Relaxed structures: Pt(111) on La2O3(0001) (A-type sesquioxide structure)

The metal film is strained to fit the substrate, and the learned potential PET-MAD placed it. DFT then relaxed the substrate's upper half and the film's two nearest planes, with the rest of the film rigid.

The substrate's slab alone (28 La and 42 O atoms), relaxed in r2SCAN+rVV10:
70
Lattice="-9.8216 3.4023 0 1.9643 -10.207 0 0 0 30.3424" pbc="T T F"
O -1.959 -7.935 5.5
O -7.852 -4.532 5.5
O -3.923 -4.532 5.5
O 0.005 -4.532 5.5
O -5.888 -1.13 5.5
O -1.959 -1.13 5.5
O -7.852 2.272 5.5
La 0.018 -9.06 6.103
La -5.875 -5.658 6.103
La -1.947 -5.658 6.103
La -7.84 -2.256 6.103
La -3.911 -2.256 6.103
La 0.017 -2.256 6.103
La -5.875 1.147 6.103
O -3.948 -6.819 7.606
O -0.019 -6.819 7.606
O -5.912 -3.417 7.606
O -1.983 -3.417 7.606
O -7.876 -0.015 7.606
O -3.948 -0.015 7.606
O -0.019 -0.015 7.606
La -1.96 -7.936 9.084
La -7.853 -4.534 9.084
La -3.925 -4.534 9.084
La 0.004 -4.534 9.084
La -5.889 -1.131 9.084
La -1.96 -1.131 9.084
La -7.853 2.271 9.084
O 0 -9.073 9.743
O -5.893 -5.671 9.743
O -1.964 -5.671 9.743
O -7.857 -2.268 9.743
O -3.929 -2.268 9.743
O 0 -2.268 9.743
O -5.893 1.134 9.743
O -1.964 -7.939 11.527
O -7.857 -4.536 11.527
O -3.929 -4.536 11.527
O 0 -4.536 11.527
O -5.893 -1.134 11.527
O -1.964 -1.134 11.527
O -7.857 2.268 11.527
La 0.001 -9.075 12.184
La -5.892 -5.673 12.184
La -1.963 -5.673 12.184
La -7.856 -2.27 12.184
La -3.928 -2.27 12.184
La 0.001 -2.27 12.184
La -5.892 1.132 12.184
O 1.959 -10.2 13.665
O -3.934 -6.797 13.665
O -0.005 -6.797 13.665
O -5.898 -3.395 13.665
O -1.969 -3.395 13.665
O -7.862 0.007 13.665
O -3.934 0.007 13.665
La -1.966 -7.951 15.169
La -7.859 -4.549 15.169
La -3.93 -4.549 15.169
La -0.002 -4.549 15.169
La -5.895 -1.146 15.169
La -1.966 -1.146 15.169
La -7.859 2.256 15.169
O -0.003 -9.079 15.774
O -5.896 -5.677 15.774
O -1.968 -5.677 15.774
O -7.861 -2.274 15.774
O -3.932 -2.274 15.774
O -0.003 -2.274 15.774
O -5.896 1.128 15.774

The strained film alone (52 Pt atoms), relaxed in r2SCAN+rVV10:
52
Lattice="-9.8216 3.4023 0 1.9643 -10.207 0 0 0 30.3424" pbc="T T F"
Pt 1.062 -7.568 18.301
Pt -1.808 -7.306 18.301
Pt -4.679 -7.044 18.301
Pt -7.55 -6.783 18.301
Pt -0.146 -4.95 18.301
Pt -3.017 -4.689 18.301
Pt -5.888 -4.427 18.301
Pt -1.355 -2.333 18.301
Pt -4.226 -2.072 18.301
Pt -7.097 -1.81 18.301
Pt -2.564 0.284 18.301
Pt -5.435 0.546 18.301
Pt -8.306 0.807 18.301
Pt 0.913 -9.223 20.466
Pt -0.296 -6.606 20.466
Pt -3.167 -6.344 20.466
Pt -6.038 -6.082 20.466
Pt -1.505 -3.988 20.466
Pt -4.376 -3.727 20.466
Pt -7.247 -3.465 20.466
Pt 0.157 -1.633 20.466
Pt -2.714 -1.371 20.466
Pt -5.585 -1.11 20.466
Pt -8.456 -0.848 20.466
Pt -3.922 1.246 20.466
Pt -6.793 1.508 20.466
Pt -0.445 -8.261 22.579
Pt -3.316 -7.999 22.579
Pt -1.654 -5.644 22.579
Pt -4.525 -5.382 22.579
Pt -7.396 -5.12 22.579
Pt 0.008 -3.288 22.579
Pt -2.863 -3.027 22.579
Pt -5.734 -2.765 22.579
Pt -8.605 -2.503 22.579
Pt -1.201 -0.671 22.579
Pt -4.072 -0.409 22.579
Pt -6.943 -0.148 22.579
Pt -8.152 2.47 22.579
Pt 1.066 -7.563 24.845
Pt -1.805 -7.301 24.845
Pt -4.676 -7.04 24.845
Pt -7.547 -6.778 24.845
Pt -0.143 -4.946 24.845
Pt -3.014 -4.684 24.845
Pt -5.885 -4.422 24.845
Pt -1.352 -2.329 24.845
Pt -4.223 -2.067 24.845
Pt -7.094 -1.805 24.845
Pt -2.561 0.289 24.845
Pt -5.432 0.55 24.845
Pt -8.303 0.812 24.845
